Relaxed structures: R-3m Ti5Al2C3(0001) on Fd-3m ZnCr2O4(111)

8 cells of Ti5Al2C3(0001) on 2 of ZnCr2O4(111), with [1-210] along [10-1]; the film is strained by −3.6% and −4.4% in the plane and +2.2% along its normal. The learned potential PET-MAD placed the film on the substrate, for up to three pairs of terminations. DFT then relaxed up to 6 Å on each side of the interface, with the rest of the substrate held and the rest of the film rigid, and the same atoms of each slab alone.

The interface (16 Al, 24 C, 32 Cr, 64 O, 40 Ti and 16 Zn atoms), relaxed in r2SCAN+rVV10:
192
Lattice="5.8641 0 0 -0.0701 10.1971 0 0 0 50.4" pbc="T T F"
O 0.058 9.345 7.326
Zn 1.468 9.624 8.508
Cr 4.679 9.455 8.579
O 3.112 10.088 9.349
Zn 4.53 6.019 9.504
O 0.239 5.099 9.838
O 2.951 5.098 9.825
O 4.503 7.901 9.756
O 0.04 0.064 9.909
O 1.54 7.857 9.873
O 4.553 2.707 9.978
Cr 1.589 6.083 10.702
Cr 4.622 1.05 10.92
Cr 3 8.611 10.884
Cr 0.026 3.643 10.996
Cr 3.173 3.622 10.965
Cr 0.09 8.624 10.993
O 1.604 4.24 11.89
O 4.399 9.502 11.914
O 3.19 1.887 12.009
O 2.877 6.978 12.03
O 0.03 1.939 12.111
O 0.224 6.989 12.054
O 1.566 9.312 12.102
O 4.515 4.251 12.212
Zn 1.618 0.969 12.716
Zn 4.483 6.139 12.753
Cr 1.561 7.716 13.308
Cr 4.515 2.629 13.35
Zn 1.569 4.321 13.886
Zn 4.46 9.427 13.907
O 4.502 1.076 14.571
O -0.018 3.402 14.599
O 3.16 3.383 14.571
O 1.535 6.175 14.571
O 0.193 8.481 14.571
O 2.88 8.501 14.599
O 1.57 0.914 14.685
O 4.467 6.012 14.685
Cr 0.105 1.768 15.727
Cr 3.037 1.768 15.727
Cr 4.486 4.317 15.727
Cr 0.07 6.866 15.727
Cr 3.002 6.866 15.727
Cr 1.519 9.415 15.727
O 4.504 2.621 16.769
O 1.537 7.72 16.769
O 0.228 0.133 16.855
O 2.915 0.152 16.883
O 1.572 2.459 16.883
O 3.125 5.231 16.855
O 5.812 5.251 16.883
O 4.469 7.557 16.883
Zn 1.536 4.306 17.526
Zn 4.433 9.405 17.526
Cr 1.554 0.904 18.126
Cr 4.451 6.003 18.126
Zn 4.468 2.6 18.725
Zn 1.501 7.699 18.725
O 0.193 1.656 19.368
O 2.88 1.676 19.396
O 4.432 4.448 19.368
O 3.09 6.754 19.368
O 5.777 6.774 19.396
O 1.465 9.546 19.368
O 1.5 4.285 19.482
O 4.397 9.384 19.482
Cr 0.07 0.041 20.524
Cr 3.002 0.041 20.524
Cr 1.519 2.59 20.524
Cr 0.035 5.139 20.524
Cr 2.967 5.139 20.524
Cr 4.416 7.689 20.524
O 1.537 0.895 21.566
O 4.434 5.993 21.566
O 4.469 0.732 21.681
O 0.158 3.504 21.652
O 2.845 3.524 21.681
O 1.502 5.831 21.681
O 3.055 8.603 21.652
O 5.742 8.623 21.681
Zn 1.466 7.675 22.256
Zn 4.423 2.589 22.411
Cr 1.479 4.223 22.938
Cr 4.378 9.403 22.897
Zn 1.516 0.894 23.519
Zn 4.348 5.93 23.513
O 0.07 4.948 24.091
O 4.342 7.832 24.055
O 5.755 0.023 24.216
O 1.461 2.704 24.228
O 2.812 4.94 24.233
O 1.457 7.689 24.193
O 3.042 10.133 24.163
O 4.274 2.552 24.403
Cr 1.409 5.919 25.164
Cr 5.789 8.511 25.188
Cr 2.948 8.499 25.251
Cr 4.355 0.864 25.413
Cr 5.681 3.475 25.428
Cr 2.78 3.329 25.532
O 5.755 6.776 25.96
O 2.823 6.793 26.256
O 1.417 9.141 26.346
O 2.901 1.575 26.411
O 1.275 4.347 26.387
O 4.368 9.318 26.468
O 5.526 1.895 26.722
Zn 1.248 0.783 26.763
Zn 4.41 5.771 26.85
Cr 1.233 7.409 27.188
O 3.12 3.562 27.65
Ti 1.487 4.334 28.595
Ti 4.378 9.254 28.606
Ti 2.931 1.804 28.656
Ti -0.011 1.717 28.776
Ti 1.424 9.34 28.836
Ti 4.355 4.244 28.909
Ti 2.916 6.8 28.936
Ti 5.804 6.743 29.02
C 2.99 0.004 29.817
C 1.472 2.574 29.845
C 5.863 0.005 29.876
C 4.391 2.527 29.949
C 0.022 5.07 30.013
C 2.904 5.089 29.988
C 1.44 7.658 30.038
C 4.355 7.683 30
Ti 4.409 0.839 31.204
Ti 1.491 0.862 31.208
Ti 0.011 3.38 31.243
Ti 2.915 3.385 31.253
Ti 1.453 5.944 31.294
Ti 4.376 5.936 31.306
Ti -0.036 8.526 31.27
Ti 2.9 8.53 31.259
C 2.943 1.694 32.548
C 0.013 1.692 32.554
C 1.459 4.24 32.566
C 4.393 4.237 32.571
C -0.025 6.803 32.589
C 2.91 6.807 32.586
C 1.426 9.365 32.569
C 4.358 9.36 32.566
Ti 0.026 0.005 33.691
Ti 2.958 0.005 33.691
Ti 1.474 2.554 33.691
Ti 4.407 2.554 33.691
Ti -0.009 5.104 33.691
Ti 2.923 5.104 33.691
Ti 1.439 7.653 33.691
Ti 4.371 7.653 33.691
Al 1.486 0.857 36.002
Al 4.418 0.857 36.002
Al 0.002 3.406 36.002
Al 2.934 3.406 36.002
Al 1.45 5.956 36.002
Al 4.383 5.956 36.002
Al -0.033 8.505 36.002
Al 2.899 8.505 36.002
Ti 0.029 0.004 38.28
Ti 2.961 0.004 38.28
Ti 1.478 2.554 38.28
Ti 4.41 2.554 38.28
Ti -0.006 5.103 38.28
Ti 2.926 5.103 38.28
Ti 1.443 7.652 38.28
Ti 4.375 7.652 38.28
C 0.017 1.702 39.459
C 2.949 1.702 39.459
C 1.465 4.251 39.459
C 4.397 4.251 39.459
C -0.019 6.8 39.459
C 2.914 6.8 39.459
C 1.43 9.35 39.459
C 4.362 9.35 39.459
Ti 1.487 0.853 40.646
Ti 4.419 0.853 40.646
Ti 0.003 3.402 40.646
Ti 2.935 3.402 40.646
Ti 1.452 5.951 40.646
Ti 4.384 5.951 40.646
Ti -0.032 8.501 40.646
Ti 2.9 8.501 40.646
Al 0.027 0.004 42.913
Al 2.959 0.004 42.913
Al 1.475 2.553 42.913
Al 4.407 2.553 42.913
Al -0.008 5.102 42.913
Al 2.924 5.102 42.913
Al 1.44 7.652 42.913
Al 4.372 7.652 42.913

The strained slab of R-3m Ti5Al2C3(0001) alone (16 Al, 24 C and 40 Ti atoms), relaxed in r2SCAN+rVV10:
80
Lattice="5.8641 0 0 -0.0701 10.1971 0 0 0 28" pbc="T T F"
Ti 0.136 1.844 6.99
Ti 3.068 1.844 6.99
Ti 1.585 4.393 6.99
Ti 4.517 4.394 6.99
Ti 0.101 6.943 6.99
Ti 3.033 6.943 6.99
Ti 1.55 9.492 6.99
Ti 4.482 9.492 6.99
C 0.15 0.147 8.085
C 3.082 0.147 8.085
C 1.598 2.696 8.085
C 4.53 2.696 8.085
C 0.115 5.245 8.085
C 3.047 5.245 8.085
C 1.563 7.795 8.085
C 4.495 7.795 8.085
Ti 1.611 0.996 9.411
Ti 4.543 0.996 9.411
Ti 0.127 3.546 9.411
Ti 3.059 3.546 9.411
Ti 1.576 6.095 9.411
Ti 4.508 6.095 9.411
Ti 0.092 8.644 9.411
Ti 3.024 8.644 9.411
C 0.14 1.846 10.718
C 3.072 1.846 10.718
C 1.588 4.395 10.718
C 4.52 4.395 10.718
C 0.105 6.944 10.718
C 3.037 6.944 10.718
C 1.553 9.493 10.718
C 4.485 9.493 10.718
Ti 0.154 0.15 11.836
Ti 3.086 0.15 11.836
Ti 1.602 2.699 11.836
Ti 4.534 2.699 11.836
Ti 0.118 5.248 11.836
Ti 3.051 5.248 11.836
Ti 1.567 7.798 11.836
Ti 4.499 7.798 11.836
Al 1.613 1.002 14.147
Al 4.545 1.002 14.147
Al 0.13 3.551 14.147
Al 3.062 3.551 14.147
Al 1.578 6.101 14.147
Al 4.51 6.101 14.147
Al 0.095 8.65 14.147
Al 3.027 8.65 14.147
Ti 0.157 0.149 16.425
Ti 3.089 0.149 16.425
Ti 1.605 2.698 16.425
Ti 4.538 2.698 16.425
Ti 0.122 5.248 16.425
Ti 3.054 5.248 16.425
Ti 1.571 7.797 16.425
Ti 4.503 7.797 16.425
C 0.144 1.847 17.603
C 3.076 1.847 17.603
C 1.593 4.396 17.603
C 4.525 4.396 17.603
C 0.109 6.945 17.603
C 3.041 6.945 17.603
C 1.558 9.494 17.603
C 4.49 9.494 17.603
Ti 1.614 0.998 18.791
Ti 4.546 0.998 18.791
Ti 0.131 3.547 18.791
Ti 3.063 3.547 18.791
Ti 1.579 6.096 18.791
Ti 4.511 6.096 18.791
Ti 0.096 8.645 18.791
Ti 3.028 8.645 18.791
Al 0.154 0.149 21.058
Al 3.087 0.149 21.058
Al 1.603 2.698 21.058
Al 4.535 2.698 21.058
Al 0.119 5.247 21.058
Al 3.051 5.247 21.058
Al 1.568 7.796 21.058
Al 4.5 7.796 21.058

The interface (16 Al, 24 C, 32 Cr, 64 O, 40 Ti and 16 Zn atoms), relaxed in r2SCAN+rVV10:
192
Lattice="5.8641 0 0 -0.0701 10.1971 0 0 0 50.4" pbc="T T F"
O 5.233 8.032 7.458
Zn 5.697 6.668 8.669
Cr 4.554 9.121 8.678
Zn 1.64 0.892 9.495
O 3.168 10.058 9.615
O 1.576 2.715 9.844
O 0.268 5.208 9.778
O 5.789 10.15 9.765
O 4.422 2.58 9.925
O 1.437 7.649 10.018
O 4.448 7.759 10.028
Cr 0.04 3.511 10.657
Cr 4.555 0.925 10.922
Cr 2.971 3.265 10.989
Cr 2.942 8.467 10.955
Cr 1.333 6.044 11.086
Cr 0.021 8.537 11.085
O 1.609 4.336 11.898
O 4.461 4.139 12.028
O 4.41 9.461 11.984
O 3.169 1.748 12.14
O 5.846 1.849 12.086
O 2.799 6.896 12.148
O 1.524 9.264 12.114
O 0.125 6.954 12.266
Zn 1.53 0.914 12.794
Zn 4.387 5.942 12.762
Cr 4.547 2.618 13.332
Cr 1.54 7.726 13.41
Zn 1.574 4.322 13.922
Zn 4.46 9.435 13.954
O 4.502 1.076 14.616
O -0.018 3.402 14.644
O 3.16 3.383 14.616
O 1.535 6.175 14.616
O 0.193 8.481 14.616
O 2.88 8.501 14.644
O 1.57 0.914 14.73
O 4.467 6.012 14.73
Cr 0.105 1.768 15.772
Cr 3.037 1.768 15.772
Cr 4.486 4.317 15.772
Cr 0.07 6.866 15.772
Cr 3.002 6.866 15.772
Cr 1.519 9.415 15.772
O 4.504 2.621 16.814
O 1.537 7.72 16.814
O 0.228 0.133 16.9
O 2.915 0.152 16.929
O 1.572 2.459 16.929
O 3.125 5.231 16.9
O 5.812 5.251 16.929
O 4.469 7.557 16.929
Zn 1.536 4.306 17.571
Zn 4.433 9.405 17.571
Cr 1.554 0.904 18.171
Cr 4.451 6.003 18.171
Zn 4.468 2.6 18.771
Zn 1.501 7.699 18.771
O 0.193 1.656 19.413
O 2.88 1.676 19.442
O 4.432 4.448 19.413
O 3.09 6.754 19.413
O 5.777 6.774 19.442
O 1.465 9.546 19.413
O 1.5 4.285 19.527
O 4.397 9.384 19.527
Cr 0.07 0.041 20.57
Cr 3.002 0.041 20.57
Cr 1.519 2.59 20.57
Cr 0.035 5.139 20.57
Cr 2.967 5.139 20.57
Cr 4.416 7.689 20.57
O 1.537 0.895 21.612
O 4.434 5.993 21.612
O 4.469 0.732 21.726
O 0.158 3.504 21.698
O 2.845 3.524 21.726
O 1.502 5.831 21.726
O 3.055 8.603 21.698
O 5.742 8.623 21.726
Zn 1.467 7.676 22.296
Zn 4.434 2.583 22.426
Cr 4.395 9.398 22.939
Cr 1.475 4.244 22.991
Zn 1.524 0.901 23.564
Zn 4.396 5.942 23.566
O 4.393 7.829 24.123
O 5.77 0.009 24.209
O 0.088 4.942 24.232
O 2.828 4.977 24.246
O 1.463 7.661 24.228
O 3.078 10.18 24.183
O 1.441 2.724 24.284
O 4.388 2.549 24.434
Cr -0.008 8.553 25.236
Cr 1.451 5.925 25.255
Cr 2.944 8.536 25.253
Cr 4.428 0.885 25.446
Cr 2.928 3.347 25.476
Cr -0.022 3.383 25.519
O 0.037 6.867 26.182
O 2.789 6.889 26.268
O 1.47 9.29 26.292
O 4.404 9.325 26.474
O 1.454 4.281 26.553
Zn 1.943 1.044 26.669
O 5.821 1.733 26.657
O 4.369 4.072 26.687
Zn 4.367 6.054 26.991
Cr 1.324 7.631 27.398
Al 4.41 9.315 28.397
Al 1.439 4.22 28.491
Al 5.808 1.712 28.57
Al 4.357 4.063 28.629
O 2.783 8.396 28.55
Al 2.91 1.697 28.887
Al 1.356 9.582 29.026
Al 5.726 6.545 29.127
Al 2.964 6.558 29.105
Ti 4.407 0.819 31.007
Ti -0.017 3.417 30.981
Ti 2.906 3.42 31.041
Ti 1.465 0.868 31.146
Ti 2.881 8.479 31.116
Ti 5.798 8.474 31.116
Ti 1.428 5.919 31.194
Ti 4.352 5.916 31.248
C 4.388 2.535 32.154
C 1.448 2.561 32.209
C 2.875 10.19 32.228
C 5.79 10.187 32.228
C -0.029 5.057 32.281
C 2.888 5.062 32.294
C 1.417 7.642 32.256
C 4.344 7.642 32.281
Ti 2.93 1.695 33.517
Ti 5.848 1.696 33.514
Ti 1.435 4.22 33.548
Ti 4.373 4.211 33.546
Ti 1.404 9.342 33.545
Ti 4.336 9.346 33.54
Ti -0.043 6.786 33.57
Ti 2.883 6.788 33.574
C 1.461 0.837 34.854
C 4.393 0.837 34.854
C -0.022 3.386 34.854
C 2.91 3.386 34.854
C 1.426 5.935 34.854
C 4.358 5.935 34.854
C -0.057 8.484 34.854
C 2.875 8.484 34.854
Ti 1.449 2.536 35.983
Ti 4.381 2.536 35.983
Ti -0.035 5.085 35.983
Ti 2.897 5.085 35.983
Ti 1.414 7.634 35.983
Ti 4.346 7.634 35.983
Ti -0.07 10.184 35.983
Ti 2.862 10.184 35.983
Al -0.011 1.684 38.294
Al 2.921 1.684 38.294
Al 1.438 4.233 38.294
Al 4.37 4.233 38.294
Al -0.046 6.782 38.294
Al 2.886 6.782 38.294
Al 1.403 9.332 38.294
Al 4.335 9.332 38.294
Ti 1.447 2.537 40.575
Ti 4.379 2.537 40.575
Ti 2.896 5.087 40.575
Ti 5.828 5.087 40.575
Ti 1.412 7.636 40.575
Ti 4.344 7.636 40.575
Ti 2.86 10.185 40.575
Ti 5.793 10.185 40.575
C 1.461 0.841 41.75
C 4.393 0.841 41.75
C -0.022 3.39 41.75
C 2.91 3.39 41.75
C 1.426 5.939 41.75
C 4.358 5.939 41.75
C -0.057 8.488 41.75
C 2.875 8.488 41.75
Ti -0.008 1.69 42.942
Ti 2.925 1.69 42.942
Ti 1.441 4.239 42.942
Ti 4.373 4.239 42.942
Ti -0.043 6.788 42.942
Ti 2.889 6.788 42.942
Ti 1.406 9.338 42.942
Ti 4.338 9.338 42.942

The strained slab of R-3m Ti5Al2C3(0001) alone (16 Al, 24 C and 40 Ti atoms), relaxed in r2SCAN+rVV10:
80
Lattice="5.8641 0 0 -0.0701 10.1971 0 0 0 28" pbc="T T F"
Al 0.057 1.688 6.952
Al 2.989 1.688 6.952
Al 1.505 4.237 6.953
Al 4.437 4.237 6.951
Al 0.022 6.786 6.952
Al 2.954 6.786 6.952
Al 1.47 9.335 6.952
Al 4.402 9.336 6.952
Ti 1.525 0.839 9.237
Ti 4.457 0.839 9.237
Ti 0.041 3.388 9.237
Ti 2.974 3.388 9.237
Ti 1.49 5.937 9.237
Ti 4.422 5.937 9.237
Ti 0.006 8.486 9.237
Ti 2.938 8.486 9.237
C 1.512 2.535 10.362
C 4.444 2.535 10.362
C 0.028 5.085 10.362
C 2.96 5.085 10.362
C 1.477 7.634 10.362
C 4.409 7.634 10.362
C -0.007 10.183 10.362
C 2.925 10.183 10.362
Ti 0.05 1.686 11.664
Ti 2.982 1.686 11.664
Ti 1.499 4.235 11.664
Ti 4.431 4.235 11.664
Ti 0.015 6.785 11.664
Ti 2.947 6.785 11.664
Ti 1.464 9.334 11.664
Ti 4.396 9.334 11.664
C 1.521 0.836 12.97
C 4.454 0.836 12.97
C 0.038 3.386 12.97
C 2.97 3.386 12.97
C 1.486 5.935 12.97
C 4.418 5.935 12.97
C 0.003 8.484 12.97
C 2.935 8.484 12.97
Ti 1.509 2.536 14.1
Ti 4.441 2.536 14.1
Ti 0.025 5.085 14.1
Ti 2.958 5.085 14.1
Ti 1.474 7.634 14.1
Ti 4.406 7.634 14.1
Ti -0.009 10.184 14.1
Ti 2.923 10.184 14.1
Al 0.049 1.683 16.411
Al 2.982 1.683 16.411
Al 1.498 4.233 16.411
Al 4.43 4.233 16.411
Al 0.014 6.782 16.411
Al 2.946 6.782 16.411
Al 1.463 9.331 16.411
Al 4.395 9.331 16.411
Ti 1.507 2.537 18.692
Ti 4.439 2.537 18.692
Ti 0.024 5.087 18.692
Ti 2.956 5.087 18.692
Ti 1.472 7.636 18.692
Ti 4.404 7.636 18.692
Ti -0.012 10.185 18.692
Ti 2.92 10.185 18.692
C 1.521 0.84 19.867
C 4.454 0.84 19.867
C 0.038 3.39 19.867
C 2.97 3.39 19.867
C 1.486 5.939 19.867
C 4.418 5.939 19.867
C 0.003 8.488 19.867
C 2.935 8.488 19.867
Ti 0.052 1.69 21.059
Ti 2.985 1.69 21.059
Ti 1.501 4.239 21.059
Ti 4.433 4.239 21.059
Ti 0.018 6.788 21.059
Ti 2.95 6.788 21.059
Ti 1.466 9.338 21.059
Ti 4.398 9.338 21.059
